Relaxed structures: Pm-3m ScPt3(110) on Im-3m W(110)

2 cells of ScPt3(110) on 6 of W(110), with [1-10] along [1-1-1]; the film is strained by −2.6% and −2.6% in the plane and +2.9% along its normal. The learned potential PET-MAD placed the film on the substrate, for up to three pairs of terminations. DFT then relaxed up to 6 Å on each side of the interface, with the rest of the substrate held and the rest of the film rigid, and the same atoms of each slab alone.

The interface (30 Pt, 10 Sc and 36 W atoms), relaxed in r2SCAN+rVV10:
76
Lattice="-5.4713 0 0 0 -7.7376 0 0 0 40.32" pbc="T T F"
W -4.559 -6.445 7.164
W -1.823 -6.445 7.164
W -5.47 -3.866 7.164
W -2.735 -3.866 7.164
W -3.647 -1.287 7.164
W -0.911 -1.287 7.164
W -5.47 -7.736 9.315
W -2.734 -7.736 9.315
W -3.646 -5.157 9.315
W -0.911 -5.157 9.315
W -4.558 -2.578 9.315
W -1.823 -2.578 9.315
W -4.559 -6.448 11.543
W -1.824 -6.448 11.543
W -2.736 -3.869 11.543
W 0 -3.869 11.543
W -3.647 -1.29 11.543
W -0.912 -1.29 11.543
W -3.648 -5.154 13.775
W -0.915 -5.154 13.777
W -4.559 -2.581 13.783
W -1.825 -2.578 13.783
W -5.469 -0.006 13.777
W -2.736 -0.005 13.775
W -1.823 -6.45 15.986
W -4.562 -6.447 15.986
W -5.454 -3.866 16.029
W -2.717 -3.87 16.033
W -3.667 -1.289 16.034
W -0.931 -1.293 16.029
W -0.093 -7.723 18.216
W -3.567 -5.16 18.177
W -0.821 -5.175 18.216
W -2.817 0 18.178
W -4.567 -2.591 18.28
W -1.819 -2.572 18.281
Pt -2.024 -4.468 20.352
Pt -4.696 -4.444 20.381
Pt -4.363 -0.704 20.352
Pt -1.691 -0.728 20.381
Sc -0.458 -6.455 21.674
Pt -3.193 -6.455 21.779
Sc -0.458 -2.586 21.821
Pt -3.193 -2.586 21.882
Pt -4.579 -4.539 23.204
Pt -1.82 -4.545 23.2
Pt -4.567 -0.626 23.2
Pt -1.808 -0.633 23.204
Sc -3.194 -6.455 24.647
Pt -0.458 -6.455 24.64
Sc -3.194 -2.586 24.652
Pt -0.458 -2.586 24.651
Pt -4.562 -4.521 26.077
Pt -1.825 -4.52 26.077
Pt -4.562 -0.652 26.077
Pt -1.825 -0.651 26.077
Pt -3.195 -6.456 27.522
Sc -0.459 -6.455 27.522
Pt -3.195 -2.587 27.522
Sc -0.459 -2.586 27.522
Pt -4.564 -4.521 28.949
Pt -1.823 -4.521 28.949
Pt -4.564 -0.652 28.949
Pt -1.823 -0.652 28.949
Sc -3.194 -6.455 30.371
Pt -0.457 -6.454 30.418
Sc -3.194 -2.586 30.371
Pt -0.457 -2.585 30.418
Pt -4.574 -4.519 31.897
Pt -1.806 -4.518 31.896
Pt -4.574 -0.65 31.897
Pt -1.806 -0.65 31.896
Pt -3.189 -6.454 33.106
Pt -3.189 -2.586 33.106
Sc -0.455 -6.453 33.183
Sc -0.455 -2.584 33.183

The strained slab of Pm-3m ScPt3(110) alone (30 Pt and 10 Sc atoms), relaxed in r2SCAN+rVV10:
40
Lattice="-5.4713 0 0 0 -7.7376 0 0 0 25.92" pbc="T T F"
Pt -4.583 -4.525 6.577
Pt -1.808 -4.525 6.578
Pt -4.583 -0.656 6.577
Pt -1.808 -0.656 6.578
Sc -0.461 -6.46 7.896
Sc -0.461 -2.591 7.896
Pt -3.197 -6.46 7.962
Pt -3.197 -2.591 7.962
Pt -4.558 -4.525 9.39
Pt -1.837 -4.525 9.39
Pt -4.558 -0.656 9.39
Pt -1.837 -0.656 9.39
Sc -3.198 -6.46 10.816
Pt -0.462 -6.46 10.807
Sc -3.198 -2.591 10.816
Pt -0.462 -2.591 10.807
Pt -4.567 -4.526 12.227
Pt -1.83 -4.525 12.227
Pt -4.567 -0.657 12.227
Pt -1.83 -0.656 12.227
Pt -3.2 -6.461 13.672
Sc -0.464 -6.46 13.673
Pt -3.2 -2.592 13.672
Sc -0.464 -2.591 13.673
Pt -4.568 -4.526 15.099
Pt -1.827 -4.526 15.099
Pt -4.568 -0.657 15.099
Pt -1.827 -0.657 15.099
Sc -3.199 -6.46 16.521
Sc -3.199 -2.591 16.521
Pt -0.462 -6.459 16.569
Pt -0.462 -2.59 16.569
Pt -4.579 -4.524 18.047
Pt -1.811 -4.523 18.046
Pt -4.579 -0.655 18.047
Pt -1.811 -0.655 18.046
Pt -3.194 -6.459 19.257
Sc -0.46 -6.458 19.334
Pt -3.194 -2.591 19.257
Sc -0.46 -2.589 19.334

The interface (30 Pt, 10 Sc and 36 W atoms), relaxed in r2SCAN+rVV10:
76
Lattice="-5.4713 0 0 0 -7.7376 0 0 0 40.32" pbc="T T F"
W -4.559 -6.445 7.001
W -1.823 -6.445 7.001
W -5.47 -3.866 7.001
W -2.735 -3.866 7.001
W -3.647 -1.287 7.001
W -0.911 -1.287 7.001
W -5.47 -7.736 9.152
W -2.734 -7.736 9.152
W -3.646 -5.157 9.152
W -0.911 -5.157 9.152
W -4.558 -2.578 9.152
W -1.823 -2.578 9.152
W -4.559 -6.448 11.38
W -1.824 -6.448 11.38
W -2.736 -3.869 11.38
W 0 -3.869 11.38
W -3.647 -1.29 11.38
W -0.912 -1.29 11.38
W -2.735 -7.733 13.606
W 0 -7.736 13.612
W -3.647 -5.156 13.616
W -0.913 -5.158 13.612
W -4.563 -2.581 13.616
W -1.827 -2.582 13.609
W -4.559 -6.433 15.839
W -3.658 -1.303 15.828
W -0.925 -1.275 15.841
W -1.821 -6.433 15.856
W -2.732 -3.878 15.867
W -0.009 -3.866 15.855
W -2.819 -7.73 17.995
W -0.03 -7.736 18.012
W -4.564 -2.569 18.026
W -3.659 -5.147 18.114
W -0.833 -5.146 18.123
W -1.835 -2.562 18.078
Pt -1.879 -6.627 20.148
Pt -3.225 -1.486 20.231
Pt -0.581 -1.477 20.215
Pt -1.977 -3.967 20.316
Sc -4.61 -6.993 20.654
Sc -4.693 -3.632 20.82
Pt -3.254 -5.427 22.212
Pt -0.578 -5.423 22.212
Sc -1.921 -7.658 23.125
Pt -4.662 -7.455 23.44
Sc -1.915 -3.325 23.356
Pt -4.65 -3.434 23.529
Pt -3.275 -5.462 24.906
Pt -0.569 -5.458 24.907
Pt -0.56 -1.555 24.864
Pt -3.281 -1.547 24.855
Sc -4.657 -7.375 26.309
Pt -1.922 -7.376 26.308
Sc -4.657 -3.507 26.309
Pt -1.922 -3.508 26.308
Pt -3.288 -5.441 27.753
Pt -0.554 -5.441 27.753
Pt -3.288 -1.572 27.753
Pt -0.554 -1.572 27.753
Pt -4.656 -7.375 29.175
Sc -1.92 -7.376 29.167
Pt -4.656 -3.506 29.175
Sc -1.92 -3.507 29.167
Pt -3.284 -5.44 30.583
Pt -0.552 -5.44 30.584
Pt -3.284 -1.571 30.583
Pt -0.552 -1.571 30.584
Pt -1.917 -7.373 32.016
Pt -1.917 -3.504 32.016
Sc -4.654 -7.375 32.084
Sc -4.654 -3.506 32.084
Pt -3.298 -5.44 33.394
Pt -0.529 -5.439 33.394
Pt -3.298 -1.572 33.394
Pt -0.529 -1.57 33.394

The strained slab of Pm-3m ScPt3(110) alone (30 Pt and 10 Sc atoms), relaxed in r2SCAN+rVV10:
40
Lattice="-5.4713 0 0 0 -7.7376 0 0 0 25.92" pbc="T T F"
Sc -4.662 -7.355 6.584
Sc -4.663 -3.487 6.583
Pt -1.926 -7.356 6.687
Pt -1.926 -3.487 6.687
Pt -3.315 -5.421 7.859
Pt -0.538 -5.421 7.861
Pt -3.315 -1.552 7.859
Pt -0.537 -1.553 7.86
Pt -4.662 -7.356 9.357
Sc -1.927 -7.356 9.402
Pt -4.662 -3.487 9.357
Sc -1.927 -3.487 9.402
Pt -3.3 -5.421 10.821
Pt -0.554 -5.422 10.821
Pt -3.3 -1.553 10.821
Pt -0.554 -1.553 10.821
Sc -4.663 -7.356 12.249
Pt -1.928 -7.357 12.248
Sc -4.663 -3.487 12.249
Pt -1.928 -3.488 12.248
Pt -3.294 -5.421 13.693
Pt -0.56 -5.421 13.693
Pt -3.294 -1.552 13.693
Pt -0.56 -1.552 13.693
Pt -4.662 -7.355 15.115
Sc -1.926 -7.356 15.107
Pt -4.662 -3.486 15.115
Sc -1.926 -3.487 15.107
Pt -3.289 -5.42 16.523
Pt -0.558 -5.42 16.524
Pt -3.289 -1.551 16.523
Pt -0.558 -1.552 16.524
Sc -4.659 -7.355 18.024
Pt -1.923 -7.353 17.956
Sc -4.659 -3.486 18.024
Pt -1.923 -3.485 17.956
Pt -3.303 -5.42 19.334
Pt -0.535 -5.419 19.334
Pt -3.303 -1.552 19.334
Pt -0.535 -1.55 19.334
